Relaxed structures: R-3m B(11-20) on P3221 SiO2(01-11)

2 cells of B(11-20) on 2 of SiO2(01-11), with [1-10-1] along [2-1-10]; the film is strained by −0.9% and −4.8% in the plane and +0.4% along its normal. The learned potential PET-MAD placed the film on the substrate, for up to three pairs of terminations. DFT then relaxed up to 6 Å on each side of the interface, with the rest of the substrate held and the rest of the film rigid, and the same atoms of each slab alone.

The interface (B168O72Si36), relaxed in r2SCAN+rVV10:
276
Lattice="4.874 0 0 0 13.6808 0 0 0 50.4" pbc="T T F"
O 3.545 5.478 6.59
O 1.108 12.318 6.59
O 1.809 3.472 7.389
O 4.245 10.313 7.389
Si 2.731 4.816 7.704
Si 0.294 11.656 7.704
O 4.761 1.616 7.854
O 2.324 8.456 7.854
Si 1.31 2.265 8.274
Si 3.747 9.106 8.274
O 2.303 0.99 8.403
O 4.74 7.83 8.403
O 1.646 5.864 8.493
O 4.083 12.705 8.493
Si 3.807 0.562 8.559
Si 1.37 7.403 8.559
O 3.58 4.306 9.062
O 1.143 11.146 9.062
O 1.1 2.708 9.835
O 3.537 9.549 9.835
O 4.152 0.84 10.505
O 1.715 7.68 10.505
Si 3.594 4.703 10.593
Si 1.157 11.543 10.593
O 4.586 5.973 10.877
O 2.149 12.813 10.877
Si 0.173 2.236 11.027
Si 2.61 9.077 11.027
O 2.179 5.136 11.228
O 4.616 11.976 11.228
Si 1.16 6.329 11.447
Si 3.597 13.17 11.447
O 4.017 3.386 11.456
O 1.58 10.226 11.456
O 1.107 1.922 12.283
O 3.544 8.762 12.283
O 1.107 6.646 13.023
O 3.544 13.487 13.023
Si 1.132 2.183 13.878
Si 3.569 9.024 13.878
O 4.112 5.115 14.026
O 1.675 11.955 14.026
O 2.092 3.444 14.199
O 4.529 10.285 14.199
Si 0.173 6.402 14.314
Si 2.61 13.242 14.314
O 4.529 2.519 14.429
O 2.092 9.36 14.429
O 1.675 0.849 14.601
O 4.112 7.689 14.601
Si 3.569 3.78 14.749
Si 1.132 10.621 14.749
O 1.107 6.158 15.604
O 3.544 12.998 15.604
O 3.544 4.042 16.345
O 1.107 10.882 16.345
Si 1.132 6.419 17.2
Si 3.569 13.259 17.2
O 1.675 2.51 17.348
O 4.112 9.351 17.348
O 4.529 0.84 17.52
O 2.092 7.68 17.52
Si 2.61 3.797 17.635
Si 0.173 10.638 17.635
O 4.529 6.755 17.75
O 2.092 13.595 17.75
O 1.675 5.085 17.922
O 4.112 11.925 17.922
Si 1.132 1.176 18.071
Si 3.569 8.016 18.071
O 3.544 3.553 18.926
O 1.107 10.393 18.926
O 1.107 1.437 19.666
O 3.544 8.277 19.666
Si 3.547 3.821 20.529
Si 1.166 10.639 20.521
O 1.584 6.731 20.587
O 4.208 13.557 20.728
O 2.134 11.912 20.783
O 4.517 5.054 20.882
Si 2.571 7.971 20.902
Si 0.186 1.22 20.997
O 2.074 4.159 21.092
O 4.56 10.96 21.066
O 4.055 2.453 21.195
O 1.71 9.299 21.224
Si 1.114 5.428 21.425
Si 3.603 12.214 21.381
O 3.543 7.56 22.105
O 0.993 1.117 22.416
O 1.176 5.75 23.02
O 3.482 12.454 22.968
O 4.328 4.101 23.717
Si 3.407 7.901 23.674
O 1.442 10.864 23.693
Si 1.56 1.129 23.919
O 3.025 1.81 23.901
O 1.867 8.229 23.992
O 4.303 9.209 23.95
Si 2.498 11.995 24.162
Si 0.187 5.463 24.292
O 3.973 6.639 24.494
Si 0.936 9.494 24.463
O 1.644 13.344 24.569
Si 3.864 2.938 24.721
O 0.592 2.08 25.017
O 3.432 11.422 25.347
O 0.8 5.196 25.742
B 1.289 2.514 26.344
B 2.871 3.46 26.317
B 1.275 9.663 26.364
B 2.863 10.793 26.463
B 1.384 4.333 26.708
B 2.683 9.082 27.049
B 2.681 1.961 27.109
B 1.39 11.186 27.17
B 0.436 3.08 27.731
B 3.681 3.145 27.805
B 2.849 4.758 27.777
B 1.299 8.412 27.848
B 1.275 1.474 27.903
B 0.427 10.009 27.854
B 3.674 10.145 27.871
B 2.782 11.713 28.012
B 1.303 4.335 28.523
B 2.811 1.986 28.738
B 3.737 6.027 28.73
B 2.821 8.888 28.691
B 0.361 0.291 28.828
B 0.384 7.153 28.762
B 1.28 11.161 28.8
B 3.725 12.903 28.851
B 1.32 2.689 29.244
B 2.767 3.685 29.23
B 0.405 5.452 29.342
B 1.319 9.498 29.334
B 3.721 7.715 29.373
B 2.772 10.52 29.377
B 3.719 0.877 29.458
B 0.37 12.311 29.456
B 0.314 1.285 30.311
B 3.79 5.055 30.251
B 2.864 6.518 30.25
B 1.251 6.646 30.255
B 0.319 8.105 30.28
B 3.787 11.916 30.331
B 2.853 13.372 30.32
B 1.244 13.502 30.307
B 0.399 5.426 31.115
B 3.704 7.738 31.131
B 3.712 0.898 31.177
B 0.396 12.287 31.178
B 1.318 2.664 31.303
B 2.781 3.672 31.299
B 1.319 9.502 31.318
B 2.783 10.514 31.321
B 0.344 0.245 31.746
B 3.761 6.093 31.746
B 0.344 7.086 31.746
B 3.761 12.933 31.746
B 2.824 2.019 31.899
B 1.279 4.316 31.897
B 2.824 8.86 31.899
B 1.279 11.156 31.897
B 1.331 1.628 32.753
B 0.421 3.117 32.755
B 3.682 3.221 32.755
B 2.77 4.712 32.752
B 1.331 8.468 32.753
B 0.421 9.957 32.755
B 3.682 10.061 32.755
B 2.77 11.552 32.752
B 2.823 2.019 33.612
B 1.279 4.316 33.613
B 2.823 8.86 33.612
B 1.279 11.156 33.613
B 0.344 0.243 33.763
B 3.759 6.095 33.761
B 0.344 7.084 33.763
B 3.759 12.935 33.761
B 1.324 2.673 34.204
B 2.781 3.665 34.203
B 1.324 9.513 34.204
B 2.781 10.506 34.203
B 3.716 0.896 34.354
B 0.387 5.439 34.357
B 3.716 7.736 34.354
B 0.387 12.28 34.357
B 0.333 1.292 35.21
B 3.769 5.048 35.211
B 2.858 6.537 35.212
B 1.245 6.641 35.212
B 0.333 8.132 35.21
B 3.769 11.888 35.211
B 2.858 13.377 35.212
B 1.245 13.481 35.212
B 3.716 0.896 36.07
B 0.386 5.44 36.069
B 3.716 7.736 36.07
B 0.386 12.28 36.069
B 1.322 2.674 36.218
B 2.781 3.664 36.22
B 1.322 9.515 36.218
B 2.781 10.504 36.22
B 0.344 0.245 36.661
B 3.761 6.093 36.662
B 0.344 7.086 36.661
B 3.761 12.933 36.662
B 2.824 2.019 36.815
B 1.279 4.316 36.812
B 2.824 8.86 36.815
B 1.279 11.156 36.812
B 1.331 1.628 37.668
B 0.421 3.117 37.67
B 3.682 3.221 37.67
B 2.77 4.712 37.667
B 1.331 8.468 37.668
B 0.421 9.957 37.67
B 3.682 10.061 37.67
B 2.77 11.552 37.667
B 2.823 2.019 38.527
B 1.279 4.316 38.528
B 2.823 8.86 38.527
B 1.279 11.156 38.528
B 0.344 0.243 38.678
B 3.759 6.095 38.676
B 0.344 7.084 38.678
B 3.759 12.935 38.676
B 1.324 2.673 39.119
B 2.781 3.665 39.118
B 1.324 9.513 39.119
B 2.781 10.506 39.118
B 3.707 0.892 39.262
B 0.396 5.444 39.263
B 3.707 7.732 39.262
B 0.396 12.284 39.263
B 0.313 1.277 40.115
B 3.787 5.06 40.115
B 2.863 6.52 40.116
B 1.238 6.657 40.117
B 0.313 8.118 40.115
B 3.787 11.9 40.115
B 2.863 13.36 40.116
B 1.238 13.497 40.117
B 3.728 0.852 40.987
B 0.374 5.484 40.987
B 3.728 7.693 40.987
B 0.374 12.324 40.987
B 1.314 2.669 41.092
B 2.786 3.672 41.095
B 1.314 9.51 41.092
B 2.786 10.512 41.095
B 0.38 0.295 41.621
B 3.721 6.041 41.619
B 0.38 7.135 41.621
B 3.721 12.882 41.619
B 2.808 1.994 41.654
B 1.294 4.341 41.654
B 2.808 8.835 41.654
B 1.294 11.182 41.654
B 1.255 1.521 42.499
B 0.402 3.112 42.524
B 3.696 3.226 42.529
B 2.844 4.816 42.505
B 1.255 8.362 42.499
B 0.402 9.952 42.524
B 3.696 10.066 42.529
B 2.844 11.657 42.505
B 2.719 2.071 43.328
B 1.38 4.266 43.331
B 2.719 8.912 43.328
B 1.38 11.107 43.331
B 1.352 2.716 43.877
B 2.746 3.619 43.881
B 1.352 9.556 43.877
B 2.746 10.46 43.881

The strained slab of R-3m B(11-20) alone (B168), relaxed in r2SCAN+rVV10:
168
Lattice="4.874 0 0 0 13.6808 0 0 0 30.72" pbc="T T F"
B 1.352 2.729 6.637
B 2.727 3.622 6.638
B 1.351 9.57 6.637
B 2.727 10.462 6.637
B 2.702 2.085 7.185
B 1.377 4.266 7.185
B 2.701 8.925 7.185
B 1.377 11.107 7.185
B 1.26 1.522 8.033
B 0.39 3.114 7.994
B 3.689 3.237 7.994
B 2.819 4.828 8.034
B 1.259 8.363 8.033
B 0.389 9.954 7.994
B 3.689 10.078 7.994
B 2.818 11.669 8.033
B 2.807 2.005 8.839
B 1.271 4.346 8.84
B 2.807 8.845 8.839
B 1.271 11.187 8.839
B 0.363 0.296 8.939
B 3.716 6.055 8.939
B 0.363 7.137 8.939
B 3.716 12.895 8.939
B 1.314 2.669 9.44
B 2.764 3.682 9.44
B 1.314 9.509 9.44
B 2.764 10.522 9.44
B 3.712 0.88 9.565
B 0.366 5.471 9.565
B 3.712 7.721 9.565
B 0.366 12.311 9.565
B 0.305 1.276 10.439
B 3.773 5.075 10.439
B 2.847 6.533 10.434
B 1.231 6.659 10.434
B 0.305 8.117 10.439
B 3.773 11.915 10.439
B 2.847 13.373 10.434
B 1.231 13.499 10.434
B 3.696 0.906 11.3
B 0.382 5.445 11.3
B 3.696 7.747 11.3
B 0.382 12.286 11.3
B 1.313 2.674 11.456
B 2.766 3.677 11.456
B 1.313 9.514 11.456
B 2.766 10.517 11.456
B 0.332 0.252 11.892
B 3.748 6.1 11.893
B 0.332 7.093 11.892
B 3.748 12.94 11.893
B 2.811 2.026 12.046
B 1.266 4.323 12.043
B 2.811 8.867 12.046
B 1.266 11.163 12.043
B 1.319 1.635 12.9
B 0.408 3.124 12.901
B 3.669 3.228 12.901
B 2.757 4.719 12.899
B 1.319 8.475 12.9
B 0.408 9.964 12.901
B 3.669 10.068 12.901
B 2.757 11.559 12.899
B 2.811 2.027 13.758
B 1.266 4.323 13.759
B 2.811 8.867 13.758
B 1.266 11.164 13.759
B 0.331 0.251 13.909
B 3.747 6.102 13.907
B 0.331 7.091 13.909
B 3.747 12.942 13.907
B 2.769 3.672 14.35
B 2.769 10.513 14.35
B 1.311 2.68 14.351
B 1.311 9.52 14.351
B 3.704 0.903 14.501
B 0.374 5.447 14.504
B 3.704 7.743 14.501
B 0.374 12.287 14.504
B 0.32 1.299 15.356
B 3.756 5.055 15.357
B 2.845 6.544 15.359
B 1.232 6.648 15.359
B 0.32 8.139 15.356
B 3.756 11.895 15.357
B 2.845 13.384 15.359
B 1.232 13.488 15.359
B 3.703 0.903 16.217
B 0.374 5.447 16.216
B 3.703 7.743 16.217
B 0.374 12.287 16.216
B 1.31 2.681 16.365
B 2.768 3.671 16.367
B 1.31 9.522 16.365
B 2.768 10.511 16.367
B 0.332 0.252 16.807
B 3.748 6.1 16.808
B 0.332 7.093 16.807
B 3.748 12.94 16.808
B 2.811 2.026 16.961
B 1.266 4.323 16.958
B 2.811 8.867 16.961
B 1.266 11.163 16.958
B 1.319 1.635 17.815
B 0.408 3.124 17.816
B 3.669 3.228 17.816
B 2.757 4.719 17.814
B 1.319 8.475 17.815
B 0.408 9.964 17.816
B 3.669 10.068 17.816
B 2.757 11.559 17.814
B 2.811 2.027 18.673
B 1.266 4.323 18.674
B 2.811 8.867 18.673
B 1.266 11.164 18.674
B 0.331 0.251 18.825
B 3.747 6.102 18.823
B 0.331 7.091 18.825
B 3.747 12.942 18.823
B 1.311 2.68 19.266
B 2.769 3.672 19.265
B 1.311 9.52 19.266
B 2.769 10.513 19.265
B 3.694 0.899 19.409
B 0.384 5.451 19.41
B 3.694 7.739 19.409
B 0.384 12.291 19.41
B 0.3 1.284 20.262
B 3.775 5.067 20.261
B 2.85 6.527 20.263
B 1.226 6.664 20.264
B 0.3 8.125 20.262
B 3.775 11.908 20.261
B 2.85 13.368 20.263
B 1.226 13.504 20.264
B 3.715 0.859 21.133
B 0.361 5.491 21.133
B 3.715 7.7 21.133
B 0.361 12.331 21.133
B 1.301 2.676 21.239
B 2.774 3.679 21.241
B 1.301 9.517 21.239
B 2.774 10.519 21.241
B 0.367 0.302 21.767
B 2.795 2.002 21.801
B 1.282 4.348 21.801
B 3.708 6.048 21.766
B 0.367 7.142 21.767
B 2.795 8.842 21.801
B 1.282 11.189 21.801
B 3.708 12.889 21.766
B 1.242 1.528 22.645
B 1.242 8.369 22.645
B 0.389 3.119 22.671
B 3.683 3.233 22.675
B 2.831 4.824 22.651
B 0.389 9.959 22.671
B 3.683 10.074 22.675
B 2.831 11.664 22.651
B 2.707 2.078 23.474
B 1.367 4.273 23.477
B 2.707 8.919 23.474
B 1.367 11.114 23.477
B 1.34 2.723 24.023
B 2.733 3.626 24.027
B 1.34 9.563 24.023
B 2.733 10.467 24.027
